Relaxed point defects in ZnPSeAl (R3m)

Each is one defect in a periodic cell, named by the atoms that it adds and removes. Nearby atoms may have rearranged, and its site needn't be the most stable one. Unless it was free, the lattice is the bulk crystal's, which may come from another functional.

One Se vacancy (Al14P14Se13Zn14, charge +2), relaxed in r2SCAN+rVV10:
55
Lattice="-9.7886 3.3909 0 -1.9577 10.1726 0 -1.9577 -1.1303 -12.862" pbc="T T T"
Zn -3.918 2.293 -12.856
Zn -9.802 5.657 -12.855
Zn -11.723 9.019 -12.86
Zn -11.366 2.494 -12.726
Zn -5.878 5.208 -12.725
Zn -8.194 9.273 -12.73
P -7.834 2.259 -10.564
P -3.925 2.284 -10.551
P -11.73 9.042 -10.554
P -9.807 5.636 -10.549
P -5.878 5.664 -10.511
P -7.816 9.04 -10.515
P -3.928 9.041 -10.51
Al -3.911 0.041 -9.824
Al -9.774 3.388 -9.8
Al -5.882 3.385 -9.803
Al -11.744 6.789 -9.828
Al -7.862 6.769 -9.834
Al -3.887 6.77 -9.831
Al -9.785 10.183 -9.81
P -9.791 3.389 -7.404
P -5.877 3.389 -7.415
P -1.96 3.407 -7.434
P -7.847 6.776 -7.437
P -3.916 6.785 -7.426
P -9.778 10.168 -7.423
P -5.87 10.176 -7.42
Al -5.889 7.903 -6.759
Al -5.867 1.133 -6.728
Al -1.955 1.158 -6.748
Al -7.826 4.523 -6.727
Al -3.915 4.524 -6.736
Al -9.788 7.912 -6.721
Al -11.726 11.292 -6.743
Se -1.951 1.195 -4.282
Se -7.813 4.538 -4.289
Se -3.912 4.497 -4.296
Se -9.785 7.91 -4.277
Se -5.933 7.886 -4.29
Se -11.698 11.267 -4.281
Se -7.856 11.316 -4.292
Zn -3.912 9.045 -4.009
Zn -3.962 2.244 -3.383
Zn -7.817 2.311 -3.381
Zn -5.831 5.617 -3.38
Zn -1.972 5.598 -3.385
Zn -9.732 5.658 -3.372
Zn -7.858 9.088 -3.385
Se -3.894 2.279 -1.003
Se -9.827 5.677 -0.991
Se -5.903 5.662 -0.995
Se -1.937 5.683 -1.002
Se -7.805 9.022 -1.003
Se -9.812 12.397 -0.998
Zn -5.886 3.377 -0.03

One Se vacancy (Al14P14Se13Zn14, charge -2), loosely relaxed in r2SCAN+rVV10:
55
Lattice="-9.7886 3.3909 0 -1.9577 10.1726 0 -1.9577 -1.1303 -12.862" pbc="T T T"
Zn -9.745 5.66 -12.812
P -3.883 2.294 -10.585
P -5.848 5.676 -10.563
P -7.79 9.044 -10.584
P -11.714 9.056 -10.567
P -3.903 9.052 -10.643
P -7.805 2.267 -10.536
P -9.737 5.68 -10.464
Al -3.879 0.026 -9.871
Al -3.877 6.805 -9.857
Al -9.774 3.397 -9.823
Al -5.835 3.411 -9.818
Al -11.716 6.811 -9.8
Al -9.742 10.173 -9.829
Al -7.748 6.826 -9.719
P -3.834 6.817 -7.483
P -5.812 10.234 -7.495
P -9.754 3.421 -7.411
P -5.827 3.409 -7.397
P -1.915 3.459 -7.39
P -9.721 10.177 -7.421
P -7.672 6.869 -7.27
Al -5.799 1.128 -6.672
Al -1.932 1.192 -6.691
Al -7.78 4.564 -6.657
Al -3.884 4.597 -6.654
Al -11.676 11.308 -6.693
Al -9.707 7.928 -6.635
Al -5.609 8.071 -6.48
Se -2.074 1.085 -4.278
Se -11.847 11.348 -4.285
Se -7.796 4.452 -4.233
Se -4.116 4.718 -4.225
Se -9.791 7.877 -4.211
Zn -4.659 8.644 -4.188
Se -7.769 11.029 -4.246
Zn -4.013 2.356 -3.427
Zn -9.846 5.537 -3.394
Zn -1.998 5.673 -3.408
Zn -9.742 12.277 -3.408
Zn -6.223 6.261 -3.293
Zn -7.427 8.38 -3.296
Se -3.997 8.988 -1.279
Se -3.931 2.236 -1.001
Se -9.781 5.644 -0.976
Se -1.99 5.667 -0.992
Se -9.8 12.417 -1.002
Se -5.884 5.618 -0.926
Se -7.862 9.026 -0.947
Zn -2.076 10.101 -0.154
Zn -1.964 3.401 -0.069
Zn -3.956 6.869 -0.059
Zn -5.819 10.08 -0.082
Zn -5.87 3.359 -0.016
Zn -9.802 10.164 -0.04

One Se vacancy (Al14P14Se13Zn14, charge -1, atomic moments summing to 0.5 μB), relaxed in r2SCAN+rVV10:
55
Lattice="-9.7886 3.3909 0 -1.9577 10.1726 0 -1.9577 -1.1303 -12.862" pbc="T T T"
Zn -9.762 5.653 -12.827
P -7.817 2.271 -10.567
P -3.893 2.274 -10.557
P -5.854 5.666 -10.573
P -7.802 9.042 -10.589
P -3.91 9.045 -10.635
P -11.726 9.051 -10.57
P -9.749 5.676 -10.483
Al -3.888 0.001 -9.854
Al -3.896 6.802 -9.851
Al -9.778 3.395 -9.834
Al -5.85 3.403 -9.824
Al -11.724 6.804 -9.804
Al -7.76 6.817 -9.753
Al -9.756 10.177 -9.846
P -9.762 3.415 -7.414
P -5.836 3.403 -7.4
P -1.922 3.442 -7.388
P -3.864 6.812 -7.444
P -9.739 10.179 -7.431
P -5.827 10.206 -7.447
P -7.705 6.849 -7.3
Al -5.823 1.13 -6.676
Al -1.935 1.177 -6.689
Al -7.789 4.552 -6.668
Al -3.888 4.575 -6.658
Al -9.722 7.928 -6.653
Al -11.691 11.308 -6.699
Al -5.685 8.023 -6.492
Se -2.081 1.064 -4.273
Se -11.866 11.335 -4.282
Se -7.765 4.518 -4.236
Se -4.06 4.696 -4.222
Se -9.723 7.873 -4.22
Se -7.801 11.073 -4.245
Zn -4.595 8.677 -3.902
Zn -4.015 2.342 -3.405
Zn -9.846 5.534 -3.384
Zn -1.94 5.659 -3.388
Zn -6.064 6.23 -3.364
Zn -7.402 8.539 -3.374
Zn -9.774 12.337 -3.399
Se -3.994 8.993 -1.263
Se -3.926 2.245 -0.993
Se -9.791 5.644 -0.977
Se -5.892 5.655 -0.981
Se -1.975 5.658 -0.984
Se -7.835 9.004 -0.997
Se -9.803 12.413 -1.004
Zn -5.876 3.374 -0.051
Zn -3.947 6.852 -0.064
Zn -5.833 10.099 -0.082
Zn -2.049 10.118 -0.145
Zn -9.785 10.155 -0.051
Zn -1.958 3.394 -0.042

One P vacancy (Al14P13Se14Zn14, charge +3), relaxed in r2SCAN+rVV10:
55
Lattice="-9.7886 3.3909 0 -1.9577 10.1726 0 -1.9577 -1.1303 -12.862" pbc="T T T"
P -7.812 2.214 -10.605
P -3.894 2.309 -10.608
P -5.922 5.641 -10.605
P -9.778 5.692 -10.599
P -11.712 9.004 -10.603
P -7.857 9.039 -10.599
Al -5.877 3.385 -9.828
Al -11.718 6.766 -9.78
Al -7.825 6.814 -9.781
Al -9.811 10.156 -9.783
Al -4.369 0.283 -9.653
Al -9.32 3.655 -9.651
Al -3.913 6.235 -9.659
P -9.801 3.381 -7.395
P -5.88 3.386 -7.425
P -1.965 3.412 -7.409
P -7.851 6.767 -7.411
P -3.92 6.796 -7.407
P -9.771 10.164 -7.413
P -5.86 10.172 -7.398
Al -5.878 1.142 -6.659
Al -1.951 1.174 -6.691
Al -7.814 4.52 -6.653
Al -3.926 4.509 -6.665
Al -9.787 7.913 -6.68
Al -5.909 7.895 -6.708
Al -11.711 11.281 -6.699
Se -1.948 1.128 -4.272
Se -3.924 4.526 -4.265
Se -9.789 7.923 -4.267
Se -5.89 7.907 -4.295
Se -11.758 11.309 -4.278
Se -7.816 11.296 -4.257
Se -7.836 4.512 -4.244
Zn -7.813 2.235 -3.385
Zn -3.9 2.268 -3.385
Zn -9.787 5.681 -3.377
Zn -5.872 5.658 -3.379
Zn -1.959 5.655 -3.39
Zn -7.828 9.032 -3.359
Zn -3.944 9.028 -3.393
Se -3.935 2.268 -1.001
Se -1.958 5.632 -1.006
Se -9.784 5.716 -0.965
Se -5.858 5.663 -0.996
Se -7.83 9.04 -0.98
Se -3.987 9.013 -0.981
Se -9.733 12.384 -0.974
Zn -9.787 3.382 -0.752
Zn -5.851 3.437 -0.08
Zn -2.01 3.385 -0.081
Zn -3.876 6.74 -0.079
Zn -7.765 6.794 -0.072
Zn -9.808 10.102 -0.076
Zn -5.911 10.222 -0.072

One P vacancy (Al14P13Se14Zn14, charge -3), loosely relaxed in r2SCAN+rVV10:
55
Lattice="-9.7886 3.3909 0 -1.9577 10.1726 0 -1.9577 -1.1303 -12.862" pbc="T T T"
Zn -11.735 9.043 -12.861
Zn -9.765 5.646 -12.817
Zn -7.813 9.007 -12.794
P -5.822 5.618 -10.626
P -3.918 9.018 -10.57
P -7.807 2.221 -10.53
P -3.875 2.256 -10.548
P -9.698 5.646 -10.497
P -7.794 8.928 -10.466
P -11.713 9.026 -10.533
Al -3.913 -0.002 -9.806
Al -9.792 3.369 -9.807
Al -5.836 3.396 -9.81
Al -11.675 6.755 -9.77
Al -3.9 6.751 -9.806
Al -9.73 10.118 -9.76
Al -7.636 6.631 -9.449
P -9.821 3.344 -7.43
P -5.99 3.53 -7.429
P -11.649 6.827 -7.38
P -4.049 6.817 -7.424
P -9.756 10.027 -7.368
P -5.909 10.245 -7.433
Al -8.097 5.082 -7.15
Al -6.417 7.883 -7.058
Al -5.931 1.222 -6.779
Al -1.967 1.152 -6.772
Al -3.92 4.529 -6.792
Al -11.776 11.226 -6.77
Al -9.233 7.587 -6.647
Se -7.852 4.572 -4.428
Se -5.904 7.922 -4.396
Se -1.957 1.148 -4.287
Se -3.939 4.539 -4.295
Se -11.758 11.317 -4.294
Se -7.847 11.316 -4.29
Se -9.795 7.92 -4.205
Zn -3.922 2.275 -3.377
Zn -7.828 2.357 -3.429
Zn -9.729 5.643 -3.362
Zn -5.945 5.691 -3.427
Zn -1.963 5.656 -3.379
Zn -7.791 9.011 -3.364
Zn -3.981 9.03 -3.43
Se -3.909 2.239 -0.963
Se -9.777 5.649 -0.959
Se -5.886 5.639 -1.006
Se -1.954 5.657 -0.985
Se -7.815 9.041 -0.955
Se -3.924 9.048 -1.014
Se -9.787 12.431 -1.006
Zn -3.923 6.787 -0.06
Zn -5.867 3.378 0.001
Zn -1.942 3.398 -0.009
Zn -1.959 10.161 -0.025

One P vacancy (Al14P13Se14Zn14, charge +1), relaxed in r2SCAN+rVV10:
55
Lattice="-9.7886 3.3909 0 -1.9577 10.1726 0 -1.9577 -1.1303 -12.862" pbc="T T T"
P -7.853 2.246 -10.588
P -3.907 2.226 -10.584
P -9.829 5.663 -10.575
P -5.851 5.65 -10.575
P -7.795 9.024 -10.57
P -11.727 9.091 -10.576
Al -3.91 6.815 -9.852
Al -3.904 -0.012 -9.838
Al -9.805 3.396 -9.849
Al -5.883 3.37 -9.831
Al -11.772 6.813 -9.834
Al -7.828 6.756 -9.829
Al -9.757 10.179 -9.82
P -9.819 3.374 -7.457
P -3.917 6.819 -7.456
P -5.879 3.379 -7.437
P -1.966 3.398 -7.432
P -7.835 6.772 -7.424
P -9.78 10.162 -7.421
P -5.849 10.156 -7.441
Al -3.922 4.538 -6.751
Al -5.859 1.121 -6.726
Al -1.957 1.141 -6.708
Al -7.837 4.509 -6.738
Al -9.787 7.901 -6.704
Al -5.875 7.909 -6.699
Al -11.733 11.299 -6.713
Se -1.96 1.127 -4.271
Se -7.841 4.511 -4.294
Se -3.924 4.539 -4.313
Se -9.792 7.892 -4.263
Se -5.864 7.92 -4.265
Se -11.751 11.306 -4.278
Se -7.838 11.298 -4.286
Zn -7.836 2.262 -3.357
Zn -3.926 2.275 -3.393
Zn -1.96 5.647 -3.373
Zn -5.877 5.65 -3.377
Zn -7.833 9.037 -3.366
Zn -9.784 5.628 -3.337
Zn -3.896 9.048 -3.329
Se -3.919 2.262 -1.007
Se -5.884 5.649 -0.991
Se -1.948 5.65 -0.988
Se -7.827 9.052 -0.983
Se -9.788 5.649 -0.93
Se -3.915 9.031 -0.92
Se -9.791 12.438 -0.949
Zn -9.785 3.389 -0.077
Zn -5.85 3.392 -0.052
Zn -1.977 3.4 -0.049
Zn -3.914 6.739 -0.04
Zn -7.807 6.802 -0.038
Zn -9.779 10.162 -0.041
Zn -5.88 10.194 -0.037

One P vacancy (Al14P13Se14Zn14, charge -1), relaxed in r2SCAN+rVV10:
55
Lattice="-9.7886 3.3909 0 -1.9577 10.1726 0 -1.9577 -1.1303 -12.862" pbc="T T T"
Zn -9.676 5.708 -12.715
P -5.796 5.699 -10.608
P -11.663 9.044 -10.584
P -7.755 9.11 -10.623
P -3.875 9.083 -10.562
P -7.791 2.269 -10.528
P -3.878 2.355 -10.541
P -9.595 5.752 -10.339
Al -3.875 0.096 -9.863
Al -3.821 6.789 -9.87
Al -9.735 3.423 -9.783
Al -5.859 3.469 -9.793
Al -11.67 6.806 -9.78
Al -9.715 10.158 -9.81
Al -7.524 6.978 -9.603
P -3.92 6.765 -7.485
P -5.964 10.229 -7.477
P -9.828 3.289 -7.392
P -2.024 3.335 -7.392
P -6.085 3.567 -7.388
P -9.725 9.905 -7.406
Al -6.11 7.815 -7.276
Al -5.978 1.189 -6.757
Al -2.016 1.057 -6.73
Al -4 4.521 -6.738
Al -8.189 4.875 -6.657
Al -9.625 7.411 -6.671
Al -11.697 11.15 -6.735
Se -5.989 7.844 -4.58
Se -1.971 1.108 -4.268
Se -3.975 4.529 -4.284
Se -11.772 11.267 -4.297
Se -7.857 11.28 -4.296
Se -7.895 4.502 -4.225
Se -9.819 7.85 -4.241
Zn -4.042 8.962 -3.511
Zn -3.937 2.261 -3.391
Zn -1.984 5.618 -3.383
Zn -5.941 5.708 -3.391
Zn -7.805 8.965 -3.417
Zn -9.802 12.397 -3.359
Zn -9.794 5.636 -3.229
Se -3.909 9.046 -1.087
Se -3.9 2.286 -0.996
Se -5.873 5.67 -0.98
Se -1.941 5.67 -0.999
Se -7.794 9.023 -1.009
Se -9.774 12.432 -0.969
Se -9.741 5.704 -0.843
Zn -3.902 6.812 -0.067
Zn -5.836 10.179 -0.083
Zn -9.786 3.393 -0.033
Zn -5.85 3.396 -0.005
Zn -1.959 3.438 -0.001
Zn -9.744 10.154 -0.049

One P vacancy (Al14P13Se14Zn14, charge +2, atomic moments summing to 0.2 μB), relaxed in r2SCAN+rVV10:
55
Lattice="-9.7886 3.3909 0 -1.9577 10.1726 0 -1.9577 -1.1303 -12.862" pbc="T T T"
P -7.832 2.232 -10.588
P -3.907 2.266 -10.584
P -5.892 5.643 -10.583
P -9.803 5.679 -10.579
P -11.728 9.049 -10.576
P -7.827 9.037 -10.578
Al -5.883 3.378 -9.819
Al -11.749 6.789 -9.806
Al -7.825 6.789 -9.806
Al -9.787 10.169 -9.802
Al -4.109 0.12 -9.735
Al -9.579 3.519 -9.739
Al -3.92 6.56 -9.746
P -9.803 3.383 -7.406
P -5.878 3.383 -7.423
P -1.962 3.402 -7.421
P -7.841 6.771 -7.419
P -3.917 6.798 -7.409
P -9.778 10.166 -7.419
P -5.859 10.164 -7.401
Al -5.873 1.132 -6.69
Al -1.954 1.157 -6.694
Al -7.82 4.519 -6.688
Al -3.92 4.516 -6.701
Al -9.786 7.91 -6.699
Al -5.892 7.899 -6.699
Al -11.723 11.291 -6.702
Se -1.951 1.133 -4.266
Se -7.836 4.51 -4.262
Se -3.923 4.527 -4.281
Se -9.792 7.919 -4.274
Se -5.882 7.906 -4.277
Se -11.757 11.309 -4.275
Se -7.819 11.293 -4.271
Zn -7.814 2.237 -3.388
Zn -3.912 2.271 -3.381
Zn -5.873 5.648 -3.372
Zn -9.781 5.672 -3.373
Zn -1.961 5.652 -3.38
Zn -7.83 9.033 -3.359
Zn -3.932 9.037 -3.377
Se -3.932 2.265 -0.997
Se -1.955 5.635 -0.995
Se -9.788 5.714 -0.964
Se -5.868 5.66 -0.988
Se -7.831 9.044 -0.978
Se -3.972 9.012 -0.966
Se -9.73 12.385 -0.978
Zn -9.777 3.384 -0.634
Zn -5.846 3.428 -0.053
Zn -2.007 3.391 -0.048
Zn -3.888 6.735 -0.05
Zn -7.776 6.8 -0.045
Zn -9.801 10.111 -0.041
Zn -5.903 10.213 -0.047

One P vacancy (Al14P13Se14Zn14, charge -2, atomic moments summing to 0.4 μB), loosely relaxed in r2SCAN+rVV10:
55
Lattice="-9.7886 3.3909 0 -1.9577 10.1726 0 -1.9577 -1.1303 -12.862" pbc="T T T"
Zn -9.706 5.689 -12.748
P -5.807 5.666 -10.617
P -11.687 9.044 -10.555
P -7.773 9.038 -10.56
P -3.89 9.057 -10.567
P -7.79 2.257 -10.533
P -3.866 2.314 -10.543
P -9.632 5.711 -10.395
Al -3.889 0.054 -9.837
Al -9.755 3.4 -9.792
Al -5.84 3.439 -9.801
Al -11.665 6.791 -9.762
Al -3.86 6.777 -9.827
Al -9.722 10.152 -9.787
Al -7.564 6.846 -9.529
P -5.946 10.229 -7.457
P -9.834 3.309 -7.409
P -1.91 3.387 -7.373
P -6.019 3.532 -7.408
P -4.013 6.793 -7.445
P -9.754 9.977 -7.39
Al -6.325 7.838 -7.189
Al -8.124 4.928 -6.858
Al -5.962 1.199 -6.768
Al -3.944 4.523 -6.767
Al -11.757 11.184 -6.755
Al -1.999 1.101 -6.747
Al -9.383 7.51 -6.677
Se -5.963 7.88 -4.498
Se -1.968 1.12 -4.274
Se -7.875 4.518 -4.326
Se -3.965 4.528 -4.293
Se -11.781 11.276 -4.297
Se -7.857 11.285 -4.291
Se -9.815 7.873 -4.232
Zn -4.029 8.982 -3.475
Zn -7.85 2.267 -3.399
Zn -3.936 2.262 -3.39
Zn -1.98 5.621 -3.384
Zn -5.947 5.702 -3.414
Zn -7.816 8.971 -3.39
Zn -9.762 5.633 -3.295
Se -3.916 9.048 -1.053
Se -3.9 2.272 -0.985
Se -5.881 5.659 -0.997
Se -1.94 5.668 -0.993
Se -7.802 9.034 -0.982
Se -9.778 12.435 -0.991
Se -9.747 5.684 -0.897
Zn -3.91 6.798 -0.065
Zn -9.787 3.39 -0.031
Zn -5.855 3.393 -0.006
Zn -1.944 3.424 -0.006
Zn -9.753 10.168 -0.022
Zn -5.845 10.173 -0.021

One P vacancy (Al14P13Se14Zn14, charge -4, atomic moments summing to 0.4 μB), loosely relaxed in r2SCAN+rVV10:
55
Lattice="-9.7886 3.3909 0 -1.9577 10.1726 0 -1.9577 -1.1303 -12.862" pbc="T T T"
Zn -7.824 2.253 -12.857
Zn -11.735 9.033 -12.851
Zn -9.773 5.641 -12.831
Zn -7.832 9.024 -12.817
P -5.877 5.656 -10.568
P -3.918 9.03 -10.551
P -7.824 2.245 -10.533
P -3.902 2.257 -10.547
P -9.73 5.664 -10.521
P -11.73 9.03 -10.528
P -7.822 8.965 -10.504
Al -3.934 -0.01 -9.791
Al -9.795 3.403 -9.786
Al -5.855 3.415 -9.792
Al -11.702 6.755 -9.764
Al -3.919 6.756 -9.78
Al -9.745 10.146 -9.759
Al -7.747 6.714 -9.381
P -9.779 3.396 -7.411
P -5.958 3.487 -7.416
P -11.67 6.806 -7.386
P -4.012 6.815 -7.405
P -9.767 10.075 -7.379
P -5.902 10.154 -7.418
Al -7.955 5.159 -7.087
Al -6.446 7.717 -7.043
Al -9.182 7.572 -6.864
Al -1.975 1.129 -6.794
Al -5.898 1.185 -6.794
Al -3.905 4.522 -6.8
Al -11.755 11.274 -6.786
Se -7.834 4.532 -4.371
Se -5.887 7.916 -4.363
Se -1.947 1.142 -4.292
Se -3.927 4.543 -4.294
Se -9.792 7.914 -4.306
Se -11.757 11.313 -4.29
Se -7.839 11.295 -4.29
Zn -7.826 2.323 -3.408
Zn -3.917 2.272 -3.405
Zn -1.919 5.638 -3.391
Zn -9.72 5.674 -3.402
Zn -5.936 5.689 -3.416
Zn -7.82 8.979 -3.393
Zn -3.973 9.028 -3.409
Se -3.916 2.249 -0.987
Se -5.874 5.643 -0.995
Se -9.785 5.65 -0.986
Se -1.961 5.659 -0.982
Se -7.828 9.036 -0.976
Se -3.919 9.051 -0.991
Se -9.787 12.423 -0.985
Zn -9.785 3.39 -0.005
Zn -1.945 3.394 -0.007
Zn -3.919 6.789 -0.002

One Zn vacancy (Al14P14Se14Zn13, charge -2), relaxed in r2SCAN+rVV10:
55
Lattice="-9.7886 3.3909 0 -1.9577 10.1726 0 -1.9577 -1.1303 -12.862" pbc="T T T"
P -7.834 2.26 -10.576
P -3.92 2.256 -10.57
P -9.784 5.647 -10.566
P -5.87 5.653 -10.569
P -11.753 9.038 -10.566
P -7.833 9.044 -10.567
P -3.921 9.041 -10.572
Al -3.912 -0.005 -9.818
Al -9.792 3.386 -9.827
Al -5.872 3.395 -9.841
Al -11.742 6.776 -9.836
Al -7.82 6.787 -9.828
Al -3.915 6.789 -9.819
Al -9.787 10.173 -9.837
P -9.798 3.388 -7.425
P -5.877 3.388 -7.428
P -1.961 3.393 -7.43
P -7.834 6.781 -7.423
P -3.914 6.786 -7.42
P -9.79 10.171 -7.429
P -5.87 10.168 -7.418
Al -5.864 1.123 -6.694
Al -7.84 4.518 -6.699
Al -3.912 4.53 -6.695
Al -9.788 7.913 -6.695
Al -1.956 1.143 -6.633
Al -5.877 7.906 -6.631
Al -11.734 11.3 -6.631
Se -1.957 0.97 -4.258
Se -7.83 4.532 -4.274
Se -3.911 4.509 -4.268
Se -9.785 7.92 -4.266
Se -5.733 7.977 -4.254
Se -7.846 11.313 -4.268
Se -11.888 11.393 -4.256
Zn -3.82 2.209 -3.405
Zn -9.879 5.609 -3.409
Zn -5.874 5.74 -3.4
Zn -1.944 5.764 -3.412
Zn -7.731 8.988 -3.41
Zn -9.877 12.389 -3.402
Se -3.92 9.037 -1.141
Se -3.916 2.236 -0.99
Se -9.793 5.636 -0.995
Se -5.86 5.659 -0.985
Se -1.966 5.654 -0.996
Se -7.827 9.043 -0.994
Se -9.803 12.439 -0.988
Zn -5.867 3.382 -0.062
Zn -1.953 3.389 -0.057
Zn -7.83 6.774 -0.055
Zn -3.903 6.908 -0.055
Zn -5.764 10.101 -0.055
Zn -2.071 10.103 -0.056
Zn -9.788 10.17 -0.054

One Al vacancy (Al13P14Se14Zn14, charge -3), relaxed in r2SCAN+rVV10:
55
Lattice="-9.7886 3.3909 0 -1.9577 10.1726 0 -1.9577 -1.1303 -12.862" pbc="T T T"
Zn -1.956 -1.129 -12.854
Zn -5.878 5.669 -12.852
Zn -7.83 9.025 -12.85
P -3.919 2.267 -10.57
P -9.793 5.649 -10.565
P -11.748 9.048 -10.562
P -7.833 2.26 -10.545
P -5.874 5.67 -10.533
P -7.821 9.037 -10.53
P -3.929 9.04 -10.534
Al -9.802 3.392 -9.798
Al -5.865 3.411 -9.805
Al -11.744 6.787 -9.808
Al -9.777 10.162 -9.797
Al -3.913 0.022 -9.713
Al -7.842 6.776 -9.71
Al -3.902 6.781 -9.707
P -9.81 3.346 -7.405
P -5.901 3.431 -7.411
P -1.957 3.394 -7.41
P -7.756 6.823 -7.381
P -4.002 6.828 -7.379
P -5.869 10.094 -7.385
P -9.744 10.178 -7.403
Al -5.764 1.141 -6.792
Al -2.032 1.105 -6.79
Al -7.883 4.605 -6.788
Al -3.899 4.609 -6.794
Al -9.716 7.863 -6.791
Al -11.795 11.209 -6.79
Se -5.866 7.913 -4.47
Se -1.956 1.119 -4.303
Se -7.814 4.521 -4.302
Se -3.931 4.532 -4.304
Se -9.771 7.925 -4.303
Se -11.76 11.315 -4.303
Se -7.83 11.292 -4.305
Zn -7.826 2.252 -3.408
Zn -3.912 2.27 -3.411
Zn -9.781 5.651 -3.417
Zn -1.951 5.652 -3.415
Zn -5.869 5.799 -3.406
Zn -7.692 8.975 -3.41
Zn -4.034 8.975 -3.404
Se -3.917 2.249 -0.995
Se -9.788 5.648 -1.004
Se -5.867 5.644 -0.989
Se -1.972 5.66 -1.002
Se -7.835 9.045 -0.995
Se -3.912 9.051 -0.988
Se -9.794 12.435 -0.993
Zn -5.868 3.384 -0.012
Zn -1.95 3.395 -0.029
Zn -7.82 6.778 -0.023
Zn -9.789 10.168 -0.02

One Al vacancy (Al13P14Se14Zn14, charge -2, atomic moments summing to 0.5 μB), relaxed in r2SCAN+rVV10:
55
Lattice="-9.7886 3.3909 0 -1.9577 10.1726 0 -1.9577 -1.1303 -12.862" pbc="T T T"
Zn -7.834 9.026 -12.856
P -3.921 2.259 -10.563
P -9.802 5.651 -10.559
P -11.751 9.046 -10.562
P -3.922 9.041 -10.571
P -7.836 2.259 -10.548
P -5.892 5.654 -10.547
P -7.829 9.025 -10.534
Al -3.91 -0.008 -9.777
Al -9.801 3.394 -9.814
Al -5.867 3.396 -9.81
Al -11.751 6.786 -9.809
Al -3.926 6.787 -9.798
Al -9.779 10.166 -9.808
Al -7.848 6.766 -9.718
P -9.8 3.375 -7.414
P -5.898 3.391 -7.408
P -1.966 3.443 -7.406
P -7.725 6.813 -7.384
P -3.928 6.813 -7.442
P -5.824 10.135 -7.425
P -9.758 10.161 -7.408
Al -1.991 1.144 -6.753
Al -7.869 4.597 -6.768
Al -9.698 7.856 -6.762
Al -5.797 1.097 -6.741
Al -3.951 4.582 -6.732
Al -11.764 11.274 -6.74
Se -5.867 7.92 -4.49
Se -1.96 1.124 -4.291
Se -7.814 4.521 -4.297
Se -3.94 4.544 -4.28
Se -9.763 7.925 -4.294
Se -11.765 11.32 -4.284
Se -7.83 11.281 -4.285
Zn -7.826 2.258 -3.395
Zn -3.916 2.274 -3.395
Zn -9.78 5.652 -3.409
Zn -1.941 5.651 -3.404
Zn -5.888 5.808 -3.398
Zn -7.685 8.962 -3.387
Zn -4.05 8.976 -3.394
Se -3.918 2.251 -0.986
Se -5.879 5.648 -0.989
Se -9.789 5.652 -1.004
Se -1.975 5.657 -0.997
Se -7.837 9.042 -0.983
Se -3.922 9.049 -0.987
Se -9.79 12.433 -0.991
Zn -9.791 3.393 -0.032
Zn -5.868 3.388 -0.019
Zn -1.947 3.392 -0.031
Zn -7.824 6.778 -0.018
Zn -3.931 6.794 -0.009
Zn -9.795 10.168 -0.031

One interstitial Se atom (Al14P14Se15Zn14, charge -2), loosely relaxed in r2SCAN+rVV10:
57
Lattice="-9.7886 3.3909 0 -1.9577 10.1726 0 -1.9577 -1.1303 -12.862" pbc="T T T"
Zn -7.81 2.231 -12.846
P -7.817 2.241 -10.556
P -3.912 2.289 -10.594
P -5.904 5.648 -10.614
P -9.78 5.687 -10.588
P -11.742 9.029 -10.589
P -7.857 9.038 -10.607
P -3.921 9.046 -10.572
Al -3.952 0.028 -9.902
Al -9.755 3.423 -9.897
Al -3.923 6.746 -9.898
Al -5.87 3.399 -9.85
Al -11.739 6.782 -9.826
Al -7.824 6.798 -9.824
Al -9.798 10.163 -9.817
P -9.66 3.476 -7.578
P -3.939 6.633 -7.573
P -6.006 10.268 -7.582
P -5.873 3.397 -7.457
P -1.93 3.343 -7.429
P -7.798 6.848 -7.425
P -9.872 10.172 -7.422
Al -5.942 1.142 -6.805
Al -3.889 4.465 -6.791
Al -7.791 4.583 -6.795
Al -1.942 1.064 -6.686
Al -9.789 7.914 -6.738
Al -5.805 7.97 -6.678
Al -11.843 11.347 -6.692
Se -3.931 9.072 -5.727
Se -7.902 4.353 -4.341
Se -3.999 4.632 -4.335
Se -9.771 7.914 -4.308
Se -7.681 11.312 -4.344
Se -1.922 1.468 -4.107
Se -6.134 7.71 -4.103
Se -11.499 11.129 -4.118
Zn -3.897 9.031 -3.367
Zn -7.891 9.096 -3.372
Zn -3.904 2.448 -3.337
Zn -6.058 5.501 -3.317
Zn -1.96 5.525 -3.347
Zn -9.654 5.708 -3.328
Zn -9.624 12.303 -3.322
Se -3.927 2.263 -0.958
Se -1.972 5.624 -0.97
Se -3.916 9.036 -0.987
Se -7.866 9.067 -0.992
Se -5.896 5.6 -0.947
Se -9.749 5.667 -0.945
Se -9.766 12.438 -0.947
Zn -3.939 6.765 -0.067
Zn -5.889 10.155 -0.062
Zn -9.786 3.392 -0.029
Zn -1.946 3.387 -0.039
Zn -7.806 6.82 -0.032
Zn -9.802 10.169 -0.035
